Relaxed structures: amorphous Zr78Si12Ta10 oxide

A learned potential made each cell by melting and quenching, and DFT then relaxed it at 0 K.

A cell of the glass, with its volume free (O70Si4Ta4Zr26), relaxed in r2SCAN+rVV10:
104
Lattice="10.858 0 0 0 10.858 0 0 0 10.858" pbc="T T T"
O 5.722 2.413 0.14
O 10.715 8.083 0.077
Zr 4.155 0.796 0.195
O 4.349 4.82 0.152
O 1.878 0.7 0.301
O 3.524 9.629 0.298
Zr 8.899 5.162 0.382
O 8.908 10.22 0.4
O 6.133 8.112 0.595
O 6.834 5.059 0.73
O 10.413 1.937 1.277
Zr 5.334 3.745 1.672
O 9.099 6.758 1.696
Zr 4.359 8.427 1.712
Zr 9.731 8.778 1.7
Zr 7.053 10.586 1.688
O 1.915 6.172 1.817
O 7.995 1.499 1.893
O 5.06 6.412 1.933
Zr 1.552 1.576 2.046
O 3.648 1.778 2.003
O 1.609 3.564 1.978
O 5.005 10.529 1.979
O 0.33 10.146 2.203
O 9.337 4.338 2.375
Si 2.25 4.843 2.732
O 8.039 9.202 2.748
Ta 9.332 2.524 2.809
O 3.847 4.52 3.022
O 2.828 8.751 3.189
O 5.713 2.356 3.284
O 6.649 4.469 3.281
O 10.574 7.991 3.548
Zr 9.334 6.21 3.666
O 5.272 8.278 3.657
O 2.191 0.42 3.783
Zr 4.525 0.803 3.767
O 0.006 2.062 3.788
Ta 1.136 9.419 3.759
Zr 5.553 6.125 3.866
O 6.461 10.759 3.882
O 1.513 5.119 4.16
O 7.596 6.994 4.177
O 8.294 2.509 4.528
Zr 7.056 9.026 4.695
Ta 6.487 3.173 4.921
O 3.822 6.337 5.047
O 0.142 10.525 5.029
O 9.357 4.868 5.085
O 2.865 2.689 5.181
Zr 3.776 8.371 5.246
O 1.641 8.41 5.404
O 4.149 10.408 5.444
Zr 1.238 1.582 5.517
O 5.34 1.826 5.627
O 5.905 4.845 5.603
O 8.535 9.824 5.8
Zr 2.506 4.603 5.853
O 5.758 7.97 6.041
Zr 9.371 3.324 6.284
O 0.554 3.403 6.315
Si 9.916 10.479 6.264
O 9.98 1.221 6.604
O 7.419 3.103 6.942
O 1.247 5.833 7.024
O 2.154 0.736 7.124
Zr 4.35 0.745 7.165
Zr 5.638 6.292 7.237
O 7.654 6.416 7.187
O 3.95 5.069 7.325
Zr 1.209 7.802 7.283
O 3.302 8.237 7.29
O 10.671 9.501 7.344
O 9.491 4.707 7.948
O 5.854 10.442 7.863
O 2.237 3.228 8.057
Si 8.826 6.217 8.237
O 10.105 7.248 8.216
O 5.049 2.356 8.283
Zr 0.655 4.414 8.596
O 8.018 9.321 8.885
O 3.552 0.018 9.041
Zr 6.849 2.994 8.983
O 5.948 4.862 9.017
O 5.308 7.357 8.998
O 7.809 1.067 9.084
Zr 1.71 1.329 9.137
Zr 3.863 4.023 9.147
Si 6.933 10.503 9.074
O 1.703 8.23 9.243
Zr 3.723 8.743 9.305
Zr 9.928 9.134 9.345
O 0.057 2.592 9.387
O 10.757 0.107 9.469
O 2.238 5.364 9.497
O 8.202 6.35 9.747
O 3.158 2.41 10.163
O 8.485 3.291 10.312
Zr 9.489 1.442 10.409
O 10.772 5.323 10.409
O 6.133 10.61 10.506
Ta 5.634 6.369 10.759
Zr 1.501 6.672 10.817
O 3.644 7.26 10.851

A cell of the glass, with its volume free (O65Si4Ta2Zr26), relaxed in r2SCAN+rVV10:
97
Lattice="10.6676 0 0 0 10.6676 0 0 0 10.6676" pbc="T T T"
O 6.389 3.09 0.457
O 1.406 2.813 0.605
O 7.177 0.798 0.682
O 5.63 5.934 0.663
O 10.207 7.647 0.741
O 8.018 5.247 0.852
O 0.073 5.152 0.995
Ta 0.368 9.488 0.959
O 2.412 10.225 0.997
O 9.244 2.482 1.178
O 3.723 3.477 1.28
O 3.886 7.573 1.319
O 6.959 8.021 1.435
Zr 2.645 1.601 1.728
Zr 3.754 5.451 1.735
O 5.144 9.891 1.741
O 9.34 9.991 1.774
Zr 7.341 2.543 2.147
Zr 0.151 3.36 2.084
Zr 7.146 9.914 2.131
Zr 7.145 6.25 2.369
Zr 0.353 6.614 2.435
O 1.276 8.567 2.443
O 0.711 0.942 2.507
Zr 3.405 9.064 2.489
O 2.229 5.974 2.843
O 5.293 5.471 3.087
O 9.107 7.027 3.128
O 7.885 0.867 3.258
O 2.013 3.06 3.262
O 7.789 4.342 3.321
O 3.362 0.467 3.396
O 5.771 2.685 3.38
O 10.484 4.893 3.523
Zr 9.862 0.47 3.728
O 9.804 2.578 3.944
O 7.282 9.075 4.144
O 4.112 8.16 4.241
O 7.001 6.584 4.535
O 10.137 9.267 4.541
Zr 5.788 4.205 4.587
Ta 9.152 4.178 4.743
Si 2.46 3.253 4.8
Si 3.133 0.385 4.998
Zr 8.848 7.733 4.997
O 3.913 3.824 5.076
Zr 5.874 8.171 5.269
O 2.223 9.738 5.291
O 2.361 1.739 5.526
O 0.96 7.157 5.556
O 4.587 0.358 5.707
O 7.499 3.462 5.66
O 1.356 3.994 5.7
O 10.426 0.782 5.79
O 9.39 5.868 5.763
Zr 2.909 7.612 6.01
O 4.832 6.302 6.108
Zr 0.411 9.604 6.48
O 9.844 3.654 6.615
Zr 0.579 5.547 6.83
O 9.373 8.599 6.938
O 4.457 8.761 6.85
O 6.64 9.964 6.903
O 6.929 7.366 6.975
Zr 0.663 2.172 7.15
Si 5.062 10.272 7.091
O 2.504 6.118 7.412
Si 5.832 6.21 7.409
O 1.917 8.579 7.594
Zr 8.095 3.213 7.665
O 6.496 4.744 7.656
O 1.336 0.387 7.881
O 1.651 3.444 8.339
O 4.424 0.368 8.361
Zr 7.783 8.857 8.399
O 9.716 2.002 8.457
O 7.152 1.751 8.708
O 0.224 6.219 8.742
O 5.23 6.507 8.896
O 8.465 4.423 9.203
Zr 2.185 7.138 9.181
O 4.843 3.375 9.287
Zr 2.505 10.332 9.438
O 7.823 7.155 9.541
O 9.005 9.936 9.481
O 3.636 8.6 9.612
O 6.248 9.516 9.633
Zr 5.634 1.435 9.937
Zr 2.908 3.536 9.913
Zr 6.45 4.757 9.924
O 1.153 8.76 9.977
Zr 9.177 1.088 10.177
Zr 9.421 6.069 10.253
O 3.482 1.381 10.404
O 2.825 5.542 10.375
O 0.405 0.454 10.514
Zr 5.398 7.95 10.541

A cell of the glass, with its volume free (O68Si4Ta4Zr25), relaxed in r2SCAN+rVV10:
101
Lattice="10.8867 0 0 0 10.8867 0 0 0 10.8867" pbc="T T T"
O 5.616 7.09 0.13
Si 6.678 2.981 0.192
O 5.701 1.69 0.253
O 3.464 3.765 0.281
O 8.079 5.856 0.271
O 7.367 9.501 0.342
Zr 0.435 9.355 0.456
Zr 3.458 8.314 0.603
O 10.574 7.541 0.883
O 2.957 0.026 0.97
O 2.79 6.306 1.072
O 8.356 1.107 1.255
O 1.257 2.753 1.439
O 7.125 3.48 1.656
O 5.081 5.215 1.808
O 10.559 5.215 1.751
Zr 6.858 5.961 1.773
O 0.299 0.039 1.862
O 1.807 8.623 1.855
Si 7.525 9.464 1.937
Zr 3.378 4.403 2.243
O 4.469 8.697 2.316
Zr 1.014 6.859 2.424
O 7.102 7.946 2.444
Zr 2.092 0.947 2.486
O 8.993 9.44 2.638
O 6.616 10.662 2.63
Zr 0.014 3.594 2.893
Ta 7.5 1.862 2.959
O 3.315 2.588 3.068
O 1.648 4.944 3.215
O 8.867 3.291 3.483
O 7.875 5.794 3.591
Zr 5.013 9.863 3.705
Zr 10.268 10.79 3.708
O 3.575 0.307 3.812
O 10.448 7.376 3.796
O 0.483 1.76 3.891
O 5.974 2.212 3.937
O 8.561 0.896 4.142
Zr 8.465 7.717 4.124
O 1.158 9.964 4.3
O 2.002 7.188 4.355
O 4.064 4.881 4.469
O 10.783 4.365 4.919
O 6.741 8.88 4.932
Zr 3.992 2.196 5.003
Zr 8.64 4.514 5.204
O 9.58 9.302 5.161
Zr 1.778 5.372 5.33
Zr 0.783 8.39 5.423
O 4.254 8.899 5.442
O 2.216 3.373 5.496
O 5.183 0.436 5.849
O 8.824 6.53 5.871
Zr 0.596 2.303 6.073
O 5.802 6.779 6.054
Si 5.687 8.35 6.062
O 10.558 0.441 6.23
O 2.46 1.027 6.17
O 6.888 4.499 6.246
Ta 4.797 5.134 6.213
O 9.43 3.046 6.565
O 4.669 3.258 6.58
Si 9.513 10.164 6.602
O 0.628 6.585 6.667
O 3.142 5.93 6.805
Zr 3.403 10.348 6.798
O 8 10.633 6.808
O 2.083 8.827 7.099
Ta 6.341 0.429 7.416
O 10.088 8.941 7.497
O 5.71 9.085 7.524
O 6.814 2.157 7.723
Zr 9.391 7.003 7.777
O 0.768 2.912 8.042
O 4.481 0.392 8.284
Zr 6.833 4.116 8.293
O 5.22 5.296 8.262
O 8.705 4.951 8.475
Zr 1.957 7.1 8.468
Zr 9.717 3.01 8.595
O 7.81 7.646 8.747
O 9.504 1.078 8.956
O 10.856 6.714 9.183
O 6.896 10.696 9.226
O 2.355 5.162 9.325
O 3.792 7.329 9.371
O 2.492 1.588 9.688
Zr 6.242 8.514 9.65
O 7.895 2.646 10.022
O 1.792 8.687 10.039
Zr 1.73 3.321 10.122
Zr 4.29 5.497 10.221
Ta 8.372 0.417 10.341
Zr 4.131 0.691 10.343
O 10.617 3.898 10.254
O 5.98 4.195 10.257
O 4.64 9.614 10.372
O 9.691 10.016 10.438
Zr 9.959 5.785 10.8

A cell of the glass, with its volume free (O67Si5Ta2Zr26), relaxed in r2SCAN+rVV10:
100
Lattice="10.6944 0 0 0 10.6944 0 0 0 10.6944" pbc="T T T"
O 4.79 1.915 0.1
Zr 8.546 4.181 0.266
Zr 2.66 2.539 0.624
O 9.546 9.366 0.551
O 9.837 5.94 0.748
O 1.411 7.674 0.792
Si 5.73 8.964 0.877
O 1.98 10.399 0.905
Zr 6.557 1.482 0.954
O 6.465 3.854 1.142
O 3.446 4.293 1.078
Zr 1.784 5.746 1.106
Zr 5.062 5.573 1.222
O 8.496 2.245 1.377
O 0.901 3.339 1.496
O 6.189 10.295 1.621
O 5.088 7.744 1.699
O 10.591 0.606 1.902
O 8.715 7.518 2.284
O 2.993 1.581 2.361
O 8.988 4.498 2.37
Si 9.614 6.093 2.483
O 3.484 6.216 2.602
Zr 10.104 2.523 2.711
O 6.545 5.792 2.709
O 0.555 6.201 2.707
Zr 9.361 9.496 2.697
O 6.08 1.85 2.879
O 3.125 9.246 2.891
Ta 1.738 10.649 2.925
Zr 7.021 3.731 3.164
O 8.108 0.041 3.505
O 0.471 9.36 3.541
Ta 4.142 7.802 3.574
O 4.958 3.888 3.719
O 6.123 8.434 3.697
Zr 4.272 1.951 3.916
O 0.587 1.565 4.048
O 9.381 6.136 4.214
O 8.604 2.799 4.256
Zr 7.314 6.812 4.353
O 1.272 4.323 4.492
O 2.749 0.52 4.554
Zr 6.635 10.066 4.747
Zr 0.871 6.176 4.757
O 2.62 7.217 4.805
O 5.09 6.577 5.035
O 8.288 8.63 4.953
O 6.998 4.69 5.054
O 5.283 0.854 5.327
O 4.431 9.093 5.279
O 3.416 3 5.506
Zr 1.281 2.683 5.648
Zr 4.811 4.631 5.633
Zr 8.266 3.447 6.221
Zr 3.457 0.069 6.441
O 7.483 6.907 6.42
O 10.235 3.458 6.46
O 2.102 9.132 6.578
O 0.574 6.355 6.739
Zr 3.749 7.732 6.674
Si 8.183 8.409 6.719
O 6.968 9.584 6.799
O 3.546 5.584 6.933
O 9.679 8.97 6.995
O 1.759 1.216 7.105
O 7.809 1.782 7.28
O 5.972 4.033 7.281
O 1.661 3.619 7.65
O 8.56 4.895 7.666
Zr 0.647 8.235 7.706
O 4.333 9.555 7.802
O 3.959 1.631 7.939
O 5.299 7.222 8.12
Zr 10.646 4.848 8.237
Si 2.373 2.254 8.325
Zr 6.856 5.884 8.274
O 2.558 7.485 8.531
O 7.867 7.985 8.468
Zr 6.075 9.153 8.733
Si 7.975 1.379 8.828
Zr 5.271 2.853 8.986
Zr 3.304 5.522 8.971
O 10.238 6.934 9.02
O 9.41 0.897 9.318
O 3.295 3.378 9.338
O 1.016 9.479 9.333
O 6.798 0.353 9.367
O 5.267 4.885 9.588
O 1.631 1.634 9.699
O 7.33 2.683 9.699
O 9.889 3.699 9.659
O 1.476 5.218 9.817
O 7.606 5.86 10.167
Zr 8.931 7.548 10.414
Zr 2.646 8.63 10.382
O 4.633 9.35 10.407
Zr 0.156 0.163 10.502
O 6.915 8.401 10.632
O 3.604 6.63 10.677

A cell of the glass, with its volume free (O68Si4Ta4Zr25), relaxed in r2SCAN+rVV10:
101
Lattice="10.8417 0 0 0 10.8417 0 0 0 10.8417" pbc="T T T"
O 10.571 10.437 0.119
O 9.747 1.954 0.17
O 5.018 5.864 0.246
O 5.962 8.576 0.282
O 4.337 0.008 0.459
O 9.628 4.489 0.529
Zr 7.457 7.088 0.594
O 6.9 1.252 0.93
O 4.285 2.362 1.119
O 1.675 4.907 1.05
Zr 10.75 6.017 1.211
O 0.713 8.034 1.303
O 6.488 4.107 1.426
Zr 8.185 2.913 1.511
Zr 0.104 0.959 1.702
Ta 5.333 0.926 1.949
Zr 4.347 8.246 1.853
O 3.455 6.462 2.026
O 8.89 6.522 2.139
O 6.201 7.25 2.34
O 1.301 2.311 2.438
Zr 5.173 5.234 2.472
O 9.149 1.248 2.631
Si 1.156 8.886 2.62
O 2.708 9.406 2.562
O 5.309 9.919 2.644
O 0.269 10.198 2.833
Zr 1.914 4.023 3.068
O 0.24 5.356 3.136
O 8.64 3.934 3.191
O 3.855 4.08 3.336
O 7.92 9.695 3.364
O 6.79 1.339 3.489
O 4.34 1.179 3.627
Si 8.167 0.41 3.66
O 1.01 7.888 3.905
Zr 9.222 5.628 3.976
O 6.262 5.534 4.116
O 4.445 8.112 4.118
Zr 6.594 8.297 4.154
Zr 3.852 10.074 4.42
O 8.288 7.324 4.795
O 1.571 3.304 5.022
O 8.699 0.614 5.196
O 5.912 10.137 5.169
O 1.896 9.916 5.297
Zr 5.61 1.624 5.354
Si 1.015 8.535 5.385
O 7.069 3.156 5.482
O 10.376 8.985 5.838
O 3.788 0.845 5.926
O 9.832 3.385 5.935
Zr 5.862 4.992 5.943
O 10.475 6.32 5.901
O 3.868 5.564 6.082
O 5.988 7.494 6.231
O 4.716 3.248 6.256
O 7.995 5.237 6.319
Si 8.309 3.61 6.398
O 0.465 0.969 6.537
O 1.822 7.652 6.517
Ta 0.743 2.881 6.589
O 3.932 9.371 6.593
Zr 9.55 10.573 6.717
Zr 8.934 7.169 6.769
Zr 3.927 7.363 6.947
O 6.496 0.862 7.093
O 8.06 9.13 7.068
Zr 2.467 0.134 7.176
Zr 6.091 9.586 7.17
O 1.463 4.512 7.402
Zr 3.526 4.125 7.699
O 2.425 2.203 7.769
O 8.056 3.068 7.89
Zr 0.81 6.366 7.879
O 5.457 4.981 8.125
O 10.369 8.015 8.192
O 9.727 5.579 8.272
O 2.942 6.31 8.51
O 5.027 8.226 8.501
O 9.049 0.552 8.597
O 10.678 2.797 8.623
O 0.738 10.365 8.63
O 3.535 10.768 8.947
Zr 7.062 1.395 9.003
O 5.263 2.348 9.223
O 6.283 10.354 9.188
Zr 9.206 4.104 9.444
Ta 10.764 1.064 9.547
O 3.486 4.045 9.838
Ta 4.684 9.424 9.946
Zr 5.854 4.34 10.037
O 7.495 5.668 10.017
O 0.879 6.642 10.051
Zr 10.811 8.634 10.082
Zr 3.494 1.774 10.233
O 7.568 3.09 10.223
O 1.522 1.46 10.617
Zr 2.951 5.978 10.709
O 9.115 7.911 10.723
O 3.362 8.202 10.743
